Relaxed structures from a DFT study of S substituting for Ru at the coincidence interface of RuAl(110) with Si-terminated 3C-SiC(111)

They can include metastable forms and reference structures, such as a clean host or a free molecule. Learned potentials proposed many of the starting structures, and made any amorphous part.

A slab (Al78C80Ru77SSi80, net moment 20.1 μB), relaxed in r2SCAN with the first 66 atoms held:
316
Lattice="-8.9482 8.4365 0 -5.9655 -12.6547 0 0 0 33.66" pbc="T T F"
Si -3.815 -3.89 14.043
Si -0.074 -0.059 14.044
Si -10.504 2.497 14.022
Si -5.266 -9.76 14.102
Si -7.515 -7.658 14.121
Si -4.512 -6.818 14.068
Si -9.772 -5.571 14.098
Si -6.78 -4.674 14.054
Si -11.979 -3.455 14.092
Si -9.026 -2.583 14.074
Si -6.049 -1.75 14.074
Si -3.044 -0.958 14.117
Si -11.249 -0.465 14.066
Si -8.294 0.38 14.081
Si -5.274 1.254 14.079
Si -2.323 2.077 14.072
Si -7.533 3.328 14.097
Si -4.564 4.195 14.066
Si -9.776 5.386 14.07
Si -6.815 6.277 14.053
C -4.012 -8.504 14.644
C -8.513 -4.281 14.636
C -10.742 -2.168 14.622
C -6.299 4.602 14.642
C -7.003 -9.369 14.675
C -9.242 -7.257 14.709
C -3.278 -5.556 14.661
C -11.516 -5.171 14.701
C -5.529 -3.414 14.696
C -2.553 -2.675 14.686
C -7.768 -1.312 14.749
C -4.812 -0.457 14.726
C -10.011 0.809 14.672
C -7.011 1.589 14.706
C -4.04 2.533 14.726
C -9.258 3.713 14.658
C -8.579 6.693 14.696
C -6.235 -6.356 14.803
C -13.73 -3.068 14.751
C -1.851 0.372 14.762
Ru -6.372 -0.106 16.366
Ru -6.388 -4.475 16.504
Ru -9.369 -4.341 16.546
Ru -3.488 -0.151 16.487
Ru -0.463 -0.214 16.475
Ru -9.481 -8.559 16.567
Ru -6.478 -8.618 16.611
Ru -12.351 -4.352 16.628
Ru -3.326 -4.41 16.563
Ru -9.439 -0.077 16.608
Al -11.008 1.851 16.601
Al -7.975 -6.51 16.725
Al -10.937 -6.439 16.668
Al -4.968 -2.362 16.663
Al -13.923 -2.303 16.742
Al -2.024 -2.256 16.685
Al -10.909 -2.214 16.676
Al -7.884 -2.237 16.699
Ru -12.575 -0.149 16.739
Al -7.847 1.945 16.654
Al -4.851 2.02 16.721
Ru -6.439 4.141 16.685
Al -7.944 6.161 16.658
Al -7.885 -10.7 16.758
Al -4.991 -6.472 16.762
Ru -9.382 3.953 16.754
Si -5.339 -9.698 6.505
Si -7.563 -7.614 6.516
Si -4.584 -6.766 6.508
Si -9.772 -5.516 6.517
Si -6.808 -4.664 6.516
Si -3.834 -3.818 6.506
Si -9.021 -2.558 6.513
Si -6.063 -1.708 6.511
Si -3.092 -0.867 6.513
Si -11.297 -0.418 6.505
Si -0.132 -0.043 6.512
Si -8.303 0.399 6.507
Si -5.321 1.244 6.514
Si -2.345 2.087 6.516
Si -10.546 2.509 6.502
Si -7.563 3.347 6.508
Si -4.578 4.192 6.517
Si -9.808 5.454 6.509
Si -6.838 6.282 6.513
Si -12.038 -3.396 6.847
C -7.061 -9.309 7.135
C -4.078 -8.465 7.126
C -9.296 -7.203 7.14
C -6.314 -6.359 7.133
C -3.33 -5.513 7.117
C -11.532 -5.1 7.099
C -8.545 -4.248 7.138
C -5.564 -3.402 7.128
C -13.78 -2.98 7.09
C -2.586 -2.559 7.128
C -10.779 -2.133 7.093
C -7.797 -1.292 7.132
C -4.819 -0.448 7.133
C -1.842 0.394 7.137
C -10.039 0.814 7.122
C -7.056 1.657 7.125
C -4.073 2.503 7.138
C -9.296 3.764 7.121
C -6.313 4.608 7.131
C -8.556 6.716 7.134
Si -7.054 -9.308 9.035
Si -4.073 -8.467 9.031
Si -9.286 -7.206 9.04
Si -6.306 -6.364 9.035
Si -3.326 -5.519 9.017
Si -8.535 -4.254 9.042
Si -5.557 -3.409 9.027
Si -2.583 -2.568 9.027
Si -7.787 -1.298 9.031
Si -4.814 -0.454 9.033
Si -1.84 0.385 9.036
Si -10.036 0.813 9.023
Si -7.051 1.653 9.026
Si -4.067 2.498 9.039
Si -9.293 3.756 9.022
Si -6.313 4.6 9.03
Si -8.556 6.705 9.037
Si -11.528 -5.102 9.064
Si -13.775 -2.984 9.057
Si -10.773 -2.138 9.061
C -6.554 -11.006 9.648
C -11.027 -6.79 9.648
C -5.057 -5.105 9.64
C -13.269 -4.681 9.646
C -2.077 -4.261 9.637
C -12.514 -1.731 9.645
C -9.524 -0.883 9.638
C -11.771 1.224 9.636
C -8.784 2.065 9.641
C -5.802 2.912 9.648
C -8.044 5.014 9.648
C -8.781 -8.896 9.663
C -5.802 -8.059 9.659
C -8.041 -5.947 9.661
C -10.275 -3.838 9.659
C -7.288 -2.992 9.653
C -4.312 -2.146 9.653
C -1.337 -1.307 9.658
C -6.544 -0.036 9.657
C -3.565 0.803 9.663
Si -5.049 -5.112 11.534
Si -2.075 -4.268 11.533
Si -9.524 -0.886 11.546
Si -11.764 1.212 11.536
Si -8.776 2.057 11.541
Si -5.797 2.916 11.547
Si -6.544 -11.004 11.555
Si -8.778 -8.89 11.566
Si -5.79 -8.066 11.566
Si -11.028 -6.793 11.555
Si -8.032 -5.955 11.563
Si -13.264 -4.684 11.552
Si -10.27 -3.843 11.575
Si -7.284 -2.996 11.551
Si -4.31 -2.155 11.552
Si -12.502 -1.735 11.56
Si -1.335 -1.32 11.559
Si -6.543 -0.034 11.558
Si -3.561 0.801 11.564
Si -8.044 5.001 11.55
C -3.81 -3.849 12.146
C -11.251 -0.473 12.144
C -10.515 2.471 12.135
C -5.283 -9.77 12.176
C -7.514 -7.635 12.197
C -4.548 -6.798 12.164
C -9.773 -5.544 12.182
C -6.776 -4.696 12.16
C -12.014 -3.437 12.172
C -9.008 -2.576 12.166
C -6.039 -1.73 12.176
C -3.068 -0.897 12.2
C -0.092 -0.046 12.161
C -8.276 0.367 12.166
C -5.286 1.23 12.178
C -2.311 2.06 12.175
C -7.527 3.307 12.17
C -4.55 4.178 12.154
C -9.775 5.424 12.16
C -6.808 6.278 12.154
Ru -6.449 -10.722 18.742
Al -7.958 -8.583 18.707
Ru -12.399 -6.478 18.74
Ru -3.46 -6.502 18.742
Ru -9.441 -6.445 18.728
Al -13.897 -4.378 18.741
Al -7.913 -4.361 18.678
Al -4.935 -4.379 18.68
Ru -9.407 -2.265 18.692
Ru -6.423 -2.258 18.671
Ru -12.41 -2.238 18.722
Ru -3.475 -2.237 18.697
Al -10.873 -0.156 18.744
Al -4.961 -0.154 18.699
Al -1.944 -0.174 18.731
Al -7.913 -0.147 18.701
Ru -3.438 1.927 18.741
Ru -9.438 2.002 18.663
Ru -6.417 1.953 18.694
Ru -9.423 6.148 18.675
Al -5.022 -8.594 18.825
Ru -6.463 -6.478 18.767
Al -10.94 -4.348 18.762
Al -10.991 4.08 18.793
Al -7.884 4.073 18.831
Al -4.899 4.069 18.75
Ru -9.408 -8.588 20.844
Ru -9.412 -4.364 20.836
Ru -6.441 -4.364 20.812
Ru -3.486 -4.365 20.846
Al -13.903 -2.259 20.838
Al -10.894 -2.256 20.809
Al -7.925 -2.256 20.813
Al -4.955 -2.254 20.826
Al -1.971 -2.264 20.822
Ru -3.456 -0.163 20.838
Ru -0.472 -0.165 20.839
Ru -9.409 -0.138 20.821
Ru -6.441 -0.148 20.813
Al -10.911 1.964 20.831
Al -7.939 1.966 20.805
Al -4.936 1.951 20.844
Ru -9.434 4.07 20.848
Al -7.934 6.165 20.833
Al -7.937 -10.716 20.861
Ru -6.474 -8.595 20.87
Al -10.911 -6.476 20.851
Al -7.946 -6.473 20.856
Al -4.955 -6.485 20.859
Ru -12.416 -4.372 20.853
Ru -12.402 -0.145 20.854
Ru -6.415 4.059 20.858
Ru -6.439 -10.702 22.949
Al -10.904 -4.374 22.939
Al -7.923 -4.371 22.941
Al -4.968 -4.374 22.947
Ru -12.381 -2.26 22.916
Ru -9.42 -2.259 22.941
Ru -6.442 -2.26 22.943
Ru -3.463 -2.267 22.949
Al -7.931 -0.151 22.933
Al -10.901 -0.142 22.933
Al -4.952 -0.148 22.941
Ru -9.418 1.962 22.941
Ru -6.447 1.959 22.939
Al -10.921 4.067 22.942
Al -7.934 4.075 22.939
Al -7.932 -8.599 22.988
Al -4.963 -8.59 22.962
Ru -12.411 -6.474 22.954
Ru -9.418 -6.477 22.962
Ru -6.447 -6.487 22.972
Ru -3.462 -6.478 22.963
Al -13.912 -4.37 22.966
Al -1.966 -0.147 22.963
Ru -3.466 1.955 22.975
Al -4.939 4.066 22.96
Ru -9.433 6.183 22.954
Al -7.935 -10.698 25.03
Ru -12.397 -4.383 25.031
Ru -9.425 -4.371 25.035
Ru -3.459 -4.37 25.03
Al -13.814 -2.261 24.962
Al -10.92 -2.262 25.049
Al -7.935 -2.263 25.047
Ru -9.427 -0.156 25.033
Ru -6.445 -0.153 25.031
Ru -12.393 -0.132 25.027
Al -7.933 1.955 25.041
Al -4.968 1.956 25.048
Ru -9.422 4.071 25.035
Ru -6.449 4.068 25.034
Ru -9.429 -8.6 25.099
Ru -6.449 -8.645 25.121
Al -10.922 -6.479 25.054
Al -7.918 -6.485 25.076
Al -4.967 -6.485 25.077
Ru -6.444 -4.371 25.05
Al -4.964 -2.271 25.057
Al -1.958 -2.254 25.057
Ru -3.469 -0.146 25.09
Ru -0.492 -0.095 25.111
Al -10.899 1.964 25.051
Al -7.952 6.189 25.061
Al -4.885 -8.49 27.133
Ru -12.402 -6.483 27.149
Ru -9.434 -6.516 27.147
Ru -3.411 -6.449 27.148
Al -13.854 -4.434 27.129
Al -10.918 -4.37 27.131
Al -7.959 -4.386 27.13
Al -4.935 -4.373 27.138
Ru -9.437 -2.269 27.137
Ru -3.45 -2.227 27.141
Al -10.915 -0.159 27.122
Al -7.944 -0.182 27.115
Al -5.02 -0.216 27.107
Ru -9.411 1.959 27.142
Ru -6.472 1.954 27.123
Al -10.905 4.084 27.111
Al -7.95 4.099 27.125
Al -5.006 4.093 27.11
Ru -6.23 -10.674 27.157
Al -7.952 -8.612 27.212
Ru -6.454 -6.472 27.181
Ru -12.437 -2.26 27.154
Ru -6.466 -2.297 27.152
Al -1.998 -0.098 27.201
Ru -9.45 6.198 27.166
S -2.079 1.955 28.531
